Relaxed structures: SrZr0.5Ti0.5O3/SrZr0.5Hf0.5O3 on SrZr0.5Ti0.5O3(001)

Each layer is strained to the substrate's lattice, and an alloy is one ordered cell. In a superlattice, the layers' middles were held while the interfaces relaxed.

Bulk SrZr0.5Ti0.5O3, strained in its (001) plane, started from a⁻a⁻c⁻ tilts (SrZr0.5Ti0.5O3), relaxed in r2SCAN:
{"group": "P-1", "cell": {"a": 5.666, "b": 5.668, "c": 5.668, "alpha": 90.0, "beta": 119.76, "gamma": 119.94}, "sites": [["O", "2i", 0.004, 0.2253, 0.2938], ["O", "2i", 0.0509, 0.3158, 0.8007], ["O", "2i", 0.4853, 0.7712, 0.716], ["Sr", "2i", 0.4964, 0.246, 0.745], ["Ti", "1g", 0, 0.5, 0.5], ["Zr", "1a", 0, 0, 0]]}

Bulk SrZr0.5Hf0.5O3, strained in its (001) plane, started from a⁻a⁻c⁺ tilts (SrZr0.5Hf0.5O3), relaxed in r2SCAN:
{"group": "P2_1/c", "cell": {"a": 5.668, "b": 5.668, "c": 10.076, "beta": 124.23}, "sites": [["Hf", "2d", 0.5, 0, 0.5], ["O", "4e", 0.1909, 0.0142, 0.2512], ["O", "4e", 0.2341, 0.7006, 0.0319], ["O", "4e", 0.3314, 0.2021, 0.0318], ["Sr", "4e", 0.2534, 0.0273, 0.75], ["Zr", "2a", 0, 0, 0]]}

Bulk SrZr0.5Hf0.5O3, strained in its (001) plane, started from a⁻a⁻c⁻ tilts (SrZr0.5Hf0.5O3), relaxed in r2SCAN:
{"group": "P-1", "cell": {"a": 5.668, "b": 5.668, "c": 5.791, "alpha": 119.19, "beta": 119.22, "gamma": 90.0}, "sites": [["Hf", "1e", 0.5, 0.5, 0], ["O", "2i", 0.1914, 0.3111, 0.0008], ["O", "2i", 0.2306, 0.2711, 0.5021], ["O", "2i", 0.3269, 0.8252, 0.0343], ["Sr", "2i", 0.2448, 0.7447, 0.4977], ["Zr", "1a", 0, 0, 0]]}

A superlattice of the two layers (5 Hf, 72 O, 24 Sr, 7 Ti and 12 Zr atoms), relaxed in r2SCAN:
120
Lattice="5.668 0 0 0 5.668 0 -0.0853 -0.0544 49.1102" pbc="T T T"
Zr 5.66 0.029 0.04
Ti 2.851 2.867 0.072
O 4.366 4.047 0.189
O 4.032 1.297 0.252
Sr 0.024 2.848 2.042
O 2.626 2.902 2.042
O 0.197 5.588 2.111
Sr 2.815 5.656 2.066
O 4.579 1.731 4.007
O 3.92 4.574 4.114
O 1.754 1.055 4.231
Zr 2.822 2.818 4.166
Hf 0.002 5.657 4.187
O 1.071 3.908 4.339
O 5.516 0.092 6.272
O 2.958 2.728 6.282
Sr 5.632 2.79 6.289
Sr 2.858 5.659 6.267
O 1.742 4.561 8.239
O 1.068 1.741 8.379
Hf 2.82 2.814 8.383
O 4.571 3.887 8.386
Zr -0.014 5.648 8.383
O 3.898 1.068 8.526
Sr 0.006 2.833 10.469
O 2.7 2.923 10.47
O 0.099 5.53 10.488
Sr 2.793 5.619 10.488
O 4.569 1.717 12.431
O 1.73 1.043 12.578
Zr 2.813 2.804 12.574
O 3.895 4.565 12.571
Hf -0.021 5.638 12.574
O 1.057 3.892 12.718
Sr 2.833 -0.011 14.66
O 5.527 0.079 14.661
O 2.926 2.686 14.679
Sr 5.62 2.776 14.679
O 1.728 4.543 16.614
O 1.051 1.727 16.744
Hf 2.802 2.797 16.769
O 4.551 3.876 16.784
Zr -0.027 5.633 16.762
O 3.887 1.054 16.915
Sr -0.005 2.822 18.847
O 2.645 2.878 18.856
O 0.129 5.523 18.863
Sr 2.767 5.62 18.87
O 4.549 1.699 20.777
O 3.875 4.551 20.882
Hf 5.624 5.621 20.94
O 1.702 1.039 21.029
Zr 2.804 2.792 20.965
O 1.049 3.883 21.13
O 5.408 0.027 23.007
O 3.017 2.715 23.075
Sr 5.605 2.756 23.076
Sr 2.811 5.621 23.055
O 1.576 4.298 24.844
O 1.271 1.548 24.904
Ti 2.777 2.744 25.039
Zr -0.033 5.58 25.067
O 4.325 3.988 25.204
O 4.017 1.243 25.26
O 2.516 2.839 26.998
Sr 5.606 2.674 27.064
Sr 2.803 5.508 27.058
O 0.244 5.625 27.128
O 4.108 1.173 28.839
O 4.391 4.086 28.857
Zr 2.789 2.775 29.065
Ti 5.616 5.605 29.072
O 1.186 1.454 29.276
O 1.463 4.369 29.296
O 5.31 5.575 31.011
Sr 2.762 0.035 31.075
O 3.088 2.731 31.131
Sr -0.031 2.868 31.066
O 1.279 1.53 32.846
O 1.532 4.284 32.846
Ti 2.777 2.78 33.075
Zr -0.057 5.614 33.075
O 4.023 1.276 33.304
O 4.275 4.029 33.303
O 2.465 2.819 35.019
O 0.249 -0.015 35.14
Sr 5.588 2.69 35.082
Sr 2.794 5.524 35.076
O 4.106 1.195 36.855
O 4.359 4.11 36.855
Zr 2.77 2.78 37.084
Ti -0.064 5.614 37.084
O 1.182 1.45 37.313
O 1.434 4.364 37.312
O 5.292 5.574 39.028
Sr 2.746 0.035 39.091
O 3.076 2.74 39.148
Sr -0.047 2.869 39.085
O 1.259 1.536 40.881
O 1.522 4.29 40.873
Ti 2.764 2.782 41.103
Zr 5.595 5.614 41.099
O 4.001 1.27 41.329
O 4.267 4.023 41.323
Sr 5.571 2.69 43.12
O 2.462 2.833 43.055
Sr 2.776 5.523 43.112
O 0.216 -0.022 43.173
O 4.068 1.182 44.907
O 4.358 4.098 44.932
Ti -0.075 -0.049 45.123
Zr 2.752 2.781 45.132
O 1.139 1.478 45.324
O 1.436 4.392 45.351
Sr 2.743 0.045 47.149
Sr -0.066 2.877 47.141
O 5.311 5.607 47.081
O 3.005 2.718 47.206
O 1.2 1.582 49.029
O 1.533 4.324 48.969
